Relaxed surfaces of Ge5Te2 (P-3m1)

Miller indices refer to the conventional cell with roughly a = 4.0 Å, c = 12.9 Å. A slab's termination, or an adsorbate's site, needn't be the most stable one. Unless it was free, the lattice is the bulk crystal's, which may come from another functional.

A (0001) slab (10 Ge and 4 Te atoms), relaxed in r2SCAN+rVV10:
14
Lattice="4.1054 0 0 0 7.1108 0 0 0 26.8341" pbc="T T F"
Ge 0 0.075 7.697
Te 0 2.438 8.812
Te 2.053 5.735 8.841
Ge 0 2.354 11.387
Ge 2.053 5.919 11.469
Ge 0 0.009 12.192
Ge 2.053 3.53 12.184
Ge 2.053 3.547 14.642
Ge 0 0.025 14.65
Ge 2.053 1.201 15.447
Ge 0 4.747 15.365
Te 2.053 1.118 18.022
Te 0 4.932 17.993
Ge 2.053 3.481 19.137

A (01-11) slab (40 Ge and 16 Te atoms), relaxed in r2SCAN+rVV10 with the first 18 atoms held:
56
Lattice="8.2109 0 0 -2.0527 13.0671 0 0 0 28.0035" pbc="T T F"
Ge 0 9.169 11.956
Ge 4.105 9.169 11.956
Ge 0 6.8 12.626
Ge 4.105 6.8 12.626
Te 0 13.052 13.321
Te 4.105 13.052 13.321
Ge 0 1.935 14.002
Ge 4.105 1.935 14.002
Ge 2.053 6.394 13.973
Ge 6.158 6.394 13.973
Ge 0 10.543 14.031
Ge 4.105 10.543 14.031
Te 2.053 3.884 14.682
Te 6.158 3.884 14.682
Ge 2.053 10.136 15.378
Ge 6.158 10.136 15.378
Ge 2.053 7.768 16.047
Ge 6.158 7.768 16.047
Ge 6.94 4.111 7.178
Ge 6.01 12.843 7.266
Te 2.036 1.393 7.531
Te 6.034 1.636 7.674
Ge 6.798 8.019 8.425
Ge 0.786 3.46 8.456
Ge 6.207 5.64 9.122
Ge 1.006 7.7 9.117
Ge 2.045 5.509 9.252
Te 2.133 11.701 9.306
Te 6.102 11.94 9.94
Ge 2.265 0.339 10.335
Ge 6.1 1.04 10.451
Ge 6.195 9.339 10.515
Ge 4.174 5.362 10.58
Ge 2.032 9.461 10.595
Ge -0.128 5.388 10.688
Te 0.162 2.711 11.016
Te 4.043 2.8 11.228
Te 0.062 1.069 16.775
Te 3.943 1.158 16.988
Ge 2.18 11.549 17.315
Ge 0.021 7.476 17.409
Ge 6.09 11.575 17.424
Ge 4.069 7.598 17.489
Ge 6.216 2.829 17.552
Ge 1.84 3.53 17.669
Te 4.161 4.997 18.064
Te -0.08 5.236 18.697
Ge 0.008 11.427 18.752
Ge 1.047 9.237 18.886
Ge 4.057 11.297 18.881
Ge 3.319 0.41 19.548
Ge 3.466 8.917 19.579
Te 6.282 2.233 20.33
Te 2.069 2.477 20.473
Ge 4.253 4.094 20.738
Ge 3.324 12.826 20.825

A (02-23) slab (70 Ge and 28 Te atoms), relaxed in r2SCAN+rVV10 with the first 34 atoms held:
98
Lattice="8.2109 0 0 -2.0527 27.3167 0 0 0 25.2544" pbc="T T F"
Ge 2.053 20.396 10.653
Ge 6.158 20.396 10.653
Ge 2.053 1.388 10.991
Ge 6.158 1.388 10.991
Ge 0 9.697 11.328
Ge 4.105 9.697 11.328
Te 0 3.408 11.421
Te 4.105 3.408 11.421
Ge 2.053 24.285 11.578
Ge 6.158 24.285 11.578
Ge 0 20.161 12.04
Ge 4.105 20.161 12.04
Te 0 13.721 12.196
Te 4.105 13.721 12.196
Ge 0 7.432 12.289
Ge 4.105 7.432 12.289
Ge 2.053 15.741 12.627
Ge 6.158 15.741 12.627
Ge 0 24.05 12.965
Ge 4.105 24.05 12.965
Te 0 17.76 13.058
Te 4.105 17.76 13.058
Ge 0 11.321 13.215
Ge 4.105 11.321 13.215
Ge 2.053 7.197 13.676
Ge 6.158 7.197 13.676
Te 2.053 0.757 13.833
Te 6.158 0.757 13.833
Ge 0 21.784 13.926
Ge 4.105 21.784 13.926
Ge 0 2.777 14.264
Ge 4.105 2.777 14.264
Ge 2.053 11.086 14.602
Ge 6.158 11.086 14.602
Te 4.199 24.528 6.938
Te -0.02 24.586 6.929
Ge 1.408 4.073 7.2
Ge 0.019 19.951 7.225
Ge 2.098 26.122 7.481
Ge -2.006 26.908 7.775
Ge 1.468 8.171 7.974
Ge 4.119 19.905 7.994
Te 6.131 1.636 8.147
Te 2.148 1.667 8.105
Ge 0.035 22.371 8.361
Ge 4.123 22.448 8.511
Ge 7.238 7.918 8.598
Ge 7.644 3.649 8.664
Te 2.072 12.09 8.722
Te 6.203 12.065 8.678
Ge 1.895 18.951 8.695
Ge 6.347 18.959 8.691
Ge 6.206 5.748 8.931
Ge 2.12 5.881 8.891
Ge 4.135 13.799 9.437
Ge 0.029 13.869 9.442
Te 2.034 16.525 9.696
Te 6.224 16.543 9.688
Ge 2.028 22.643 9.789
Ge 6.233 22.646 9.775
Ge 2.025 9.724 9.912
Ge 6.187 9.769 9.945
Te 2.064 26.555 10.275
Ge 4.149 5.842 10.367
Ge 0.163 6.017 10.371
Te 6.191 26.663 10.509
Te 6.166 4.822 14.759
Ge 4.261 25.486 14.867
Ge 0.034 25.648 14.886
Te 2.066 4.929 14.982
Ge 2.08 21.708 15.31
Ge 6.131 21.743 15.343
Ge 2.134 8.839 15.463
Ge 6.149 8.836 15.479
Te 2.129 14.935 15.566
Te 6.139 14.958 15.555
Ge 4.135 17.607 15.812
Ge 0.033 17.674 15.817
Ge 6.217 25.573 16.345
Ge 2.097 25.714 16.312
Te 6.181 19.381 16.537
Ge 5.529 0.52 16.635
Ge 2.259 12.521 16.561
Ge 6.019 12.528 16.562
Te 2.099 19.413 16.577
Ge 3.144 23.551 16.653
Ge 0.046 9.042 16.752
Ge 4.136 9.117 16.881
Te 0.128 2.466 17.039
Te 4.1 2.559 17.229
Ge 0.033 11.582 17.282
Ge 5.58 23.295 17.286
Ge 6.144 4.612 17.496
Ge 2.068 5.363 17.771
Ge 7.584 0.106 17.968
Ge 4.136 11.533 18.03
Te 4.218 6.879 18.293
Te 0.012 6.99 18.36

A (01-11) slab (20 Ge and 8 Te atoms), relaxed in r2SCAN+rVV10 with the first 12 atoms held:
28
Lattice="4.1054 0 0 -2.0527 13.0671 0 0 0 27.2755" pbc="T T F"
Te 2.053 12.085 11.247
Ge 2.053 0.967 11.927
Ge 0 5.426 11.898
Ge 2.053 9.576 11.956
Te 0 2.917 12.607
Ge 0 9.169 13.303
Ge 0 6.8 13.973
Te 0 13.052 14.668
Ge 0 1.935 15.348
Ge 2.053 6.394 15.319
Ge 0 10.543 15.378
Te 2.053 3.884 16.029
Ge 0 5.797 7.282
Te 0 10.5 7.582
Ge 2.053 4.755 8.457
Ge 2.053 12.172 8.451
Ge 0 8.026 8.658
Te 2.053 2.22 8.951
Ge 2.053 8.135 10.02
Ge 2.053 5.798 10.66
Ge 2.053 10.172 16.615
Ge 2.053 7.835 17.255
Te 0 0.682 18.324
Ge 0 7.943 18.617
Ge 2.053 3.797 18.824
Ge 2.053 11.214 18.819
Te 0 5.469 19.693
Ge 0 10.173 19.994

A (10-11) slab (40 Ge and 16 Te atoms), relaxed in r2SCAN+rVV10:
56
Lattice="8.2109 0 0 2.0527 13.0671 0 0 0 27.9451" pbc="T T F"
Ge 8.198 0.359 7.267
Ge 2.019 8.474 7.922
Ge 8.21 5.006 8.149
Te 2.196 1.428 8.475
Te 6.019 1.466 8.512
Te 6.17 10.913 8.501
Te 2.042 11.051 8.885
Ge 4.127 4.978 9.074
Ge 6.215 8.475 9.056
Ge 8.386 7.293 9.253
Ge 3.962 7.421 9.254
Ge 1.906 3.908 9.41
Ge 6.346 3.935 9.466
Ge 4.193 12.224 10.336
Ge 8.137 12.297 10.376
Ge 8.245 7.386 11.723
Ge 4.068 7.33 11.757
Ge 2.041 3.907 11.906
Te 8.222 0.305 12.036
Ge 6.183 3.945 11.953
Te 4.101 0.403 12.187
Te 4.156 9.91 12.246
Te 8.167 9.954 12.282
Ge 6.179 6.331 12.621
Ge 2.029 6.252 12.663
Ge 8.216 2.812 12.848
Ge 4.109 2.917 12.828
Ge 2.065 11.04 13.871
Ge 6.146 11.224 14.074
Ge 2.049 6.28 15.117
Ge 6.153 6.386 15.097
Ge 4.129 2.946 15.282
Ge 8.19 2.867 15.324
Te 8.255 12.311 15.663
Te 4.055 12.355 15.699
Te 2.057 8.795 15.759
Te 6.148 8.892 15.909
Ge 4.117 5.291 16.039
Ge 8.186 5.253 15.992
Ge 6.124 1.811 16.222
Ge 2.09 1.868 16.188
Ge 4.018 10.041 17.609
Ge 8.285 9.968 17.569
Ge 4.253 5.29 18.535
Ge 8.023 5.263 18.479
Ge 2.196 1.777 18.691
Ge 5.983 1.905 18.692
Ge 8.154 0.723 18.89
Ge 2.031 4.22 18.871
Te 6.169 11.214 19.061
Te 8.35 7.731 19.433
Te 2.041 11.352 19.444
Te 3.962 7.77 19.47
Ge 6.159 4.191 19.796
Ge 4.139 0.723 20.023
Ge 6.171 8.838 20.678
